Relaxed surfaces of HfGe (Pnma)

Miller indices refer to the conventional cell with roughly a = 7.1 Å, b = 3.9 Å, c = 5.3 Å. A slab's termination, or an adsorbate's site, needn't be the most stable one. Unless it was free, the lattice is the bulk crystal's, which may come from another functional.

A (010) slab (12 Ge and 12 Hf atoms), relaxed in r2SCAN:
24
Lattice="5.3295 0 0 0 6.9618 0 0 0 24.7852" pbc="T T F"
Ge 0.546 3.2 7.385
Ge 2.119 6.681 7.385
Hf 3.231 2.285 7.747
Hf 4.764 5.766 7.747
Hf 0.686 1.256 9.41
Hf 1.979 4.737 9.41
Ge 3.476 0.331 9.519
Ge 4.518 3.812 9.519
Hf 3.364 2.245 11.445
Ge 0.822 3.153 11.399
Hf 4.631 5.726 11.445
Ge 1.843 6.634 11.399
Hf 0.699 1.236 13.34
Hf 1.966 4.717 13.34
Ge 3.487 0.328 13.387
Ge 4.507 3.809 13.387
Ge 0.812 3.15 15.266
Ge 1.853 6.631 15.266
Hf 3.351 2.225 15.375
Hf 4.644 5.706 15.375
Hf 0.566 1.196 17.039
Hf 2.099 4.677 17.039
Ge 3.21 0.281 17.4
Ge 4.784 3.762 17.4

A (010) slab with H added as an adsorbate (24 Ge, 1 H and 24 Hf atoms), relaxed in r2SCAN with the first 24 atoms held:
49
Lattice="5.3295 6.9618 0 -5.3295 6.9618 0 0 0 24.7852" pbc="T T F"
Ge 0.546 3.2 6.135
Ge -3.21 6.681 6.135
Ge 2.119 6.681 6.135
Ge 0.546 10.162 6.135
Hf -0.566 5.766 6.497
Hf -2.099 9.247 6.497
Hf 3.231 9.247 6.497
Hf -0.566 12.728 6.497
Hf 0.686 1.256 8.16
Hf -3.351 4.737 8.16
Hf 1.979 4.737 8.16
Hf 0.686 8.217 8.16
Ge -0.812 3.812 8.269
Ge -1.853 7.293 8.269
Ge 3.476 7.293 8.269
Ge -0.812 10.774 8.269
Ge 0.822 3.153 10.149
Ge -3.487 6.634 10.149
Ge 1.843 6.634 10.149
Ge 0.822 10.115 10.149
Hf -0.699 5.726 10.195
Hf -1.966 9.207 10.195
Hf 3.364 9.207 10.195
Hf -0.699 12.688 10.195
Hf 0.696 1.235 12.094
Hf -3.355 4.718 12.086
Hf 1.955 4.709 12.104
Ge -1.814 7.286 12.124
Ge 3.482 7.301 12.135
Hf 0.713 8.222 12.116
Ge -0.816 10.769 12.124
Ge -0.824 3.796 12.154
Ge -3.447 6.643 13.982
Ge 1.863 6.636 14.016
Ge 0.801 3.087 14.074
Hf -0.66 5.695 14.118
Hf -1.954 9.199 14.077
Ge 0.835 10.184 14.062
Hf -0.699 12.675 14.069
Hf 3.354 9.187 14.153
Hf 2.059 4.684 15.79
Hf 0.614 8.197 15.783
Hf 0.656 1.044 15.917
Hf -3.416 4.887 15.939
Ge 3.241 7.201 16.135
Ge -1.946 7.287 16.098
Ge -0.659 10.715 16.142
Ge -0.583 3.72 16.16
H -4.491 6.274 16.937

A (010) slab with H added as an adsorbate (24 Ge, 1 H and 24 Hf atoms), relaxed in r2SCAN with the first 24 atoms held:
49
Lattice="5.3295 6.9618 0 -5.3295 6.9618 0 0 0 24.7852" pbc="T T F"
Ge 0.546 3.2 6.135
Ge -3.21 6.681 6.135
Ge 2.119 6.681 6.135
Ge 0.546 10.162 6.135
Hf -0.566 5.766 6.497
Hf -2.099 9.247 6.497
Hf 3.231 9.247 6.497
Hf -0.566 12.728 6.497
Hf 0.686 1.256 8.16
Hf -3.351 4.737 8.16
Hf 1.979 4.737 8.16
Hf 0.686 8.217 8.16
Ge -0.812 3.812 8.269
Ge -1.853 7.293 8.269
Ge 3.476 7.293 8.269
Ge -0.812 10.774 8.269
Ge 0.822 3.153 10.149
Ge -3.487 6.634 10.149
Ge 1.843 6.634 10.149
Ge 0.822 10.115 10.149
Hf -0.699 5.726 10.195
Hf -1.966 9.207 10.195
Hf 3.364 9.207 10.195
Hf -0.699 12.688 10.195
Hf 0.694 1.242 12.095
Ge -0.82 3.807 12.137
Hf -3.357 4.719 12.075
Hf 1.96 4.716 12.096
Ge -1.846 7.293 12.131
Ge 3.485 7.277 12.141
Hf 0.701 8.195 12.08
Ge -0.828 10.774 12.138
Ge 0.822 3.164 14.036
Ge -3.481 6.637 14.011
Ge 1.845 6.619 14.039
Ge 0.808 10.118 13.993
Hf -0.714 5.717 14.118
Hf -1.961 9.196 14.125
Hf 3.352 9.184 14.115
Hf -0.685 12.649 14.146
Hf 0.546 1.192 15.787
Hf -3.302 4.67 15.79
Hf 0.551 8.189 15.768
Hf 2.092 4.673 15.887
Ge -0.584 3.765 16.127
Ge -2.132 7.224 16.133
Ge 3.201 7.249 16.149
Ge -0.647 10.717 16.202
H -2.031 11.183 17.379

A (010) slab with H added as an adsorbate (24 Ge, 1 H and 24 Hf atoms), relaxed in r2SCAN with the first 24 atoms held:
49
Lattice="5.3295 6.9618 0 -5.3295 6.9618 0 0 0 24.7852" pbc="T T F"
Ge 0.546 3.2 6.135
Ge -3.21 6.681 6.135
Ge 2.119 6.681 6.135
Ge 0.546 10.162 6.135
Hf -0.566 5.766 6.497
Hf -2.099 9.247 6.497
Hf 3.231 9.247 6.497
Hf -0.566 12.728 6.497
Hf 0.686 1.256 8.16
Hf -3.351 4.737 8.16
Hf 1.979 4.737 8.16
Hf 0.686 8.217 8.16
Ge -0.812 3.812 8.269
Ge -1.853 7.293 8.269
Ge 3.476 7.293 8.269
Ge -0.812 10.774 8.269
Ge 0.822 3.153 10.149
Ge -3.487 6.634 10.149
Ge 1.843 6.634 10.149
Ge 0.822 10.115 10.149
Hf -0.699 5.726 10.195
Hf -1.966 9.207 10.195
Hf 3.364 9.207 10.195
Hf -0.699 12.688 10.195
Hf 0.684 1.24 12.082
Ge -0.825 3.802 12.144
Hf -3.361 4.706 12.072
Hf 1.957 4.708 12.093
Ge -1.815 7.3 12.116
Hf 0.708 8.217 12.107
Ge 3.485 7.271 12.159
Ge -0.817 10.8 12.153
Ge -3.417 6.657 13.93
Ge 0.796 3.134 14.037
Ge 1.844 6.623 14.029
Ge 0.802 10.142 14.039
Hf -0.688 5.701 14.113
Hf -1.982 9.211 14.09
Hf 3.328 9.195 14.143
Hf -0.651 12.687 14.221
Hf 0.593 1.137 15.781
Hf 2.048 4.67 15.826
Hf -3.346 4.767 15.805
Hf 0.523 8.171 15.774
H 0.388 13.042 16.036
Ge -2.084 7.25 16.125
Ge -0.603 3.745 16.157
Ge 3.134 7.245 16.163
Ge -0.706 10.633 16.207
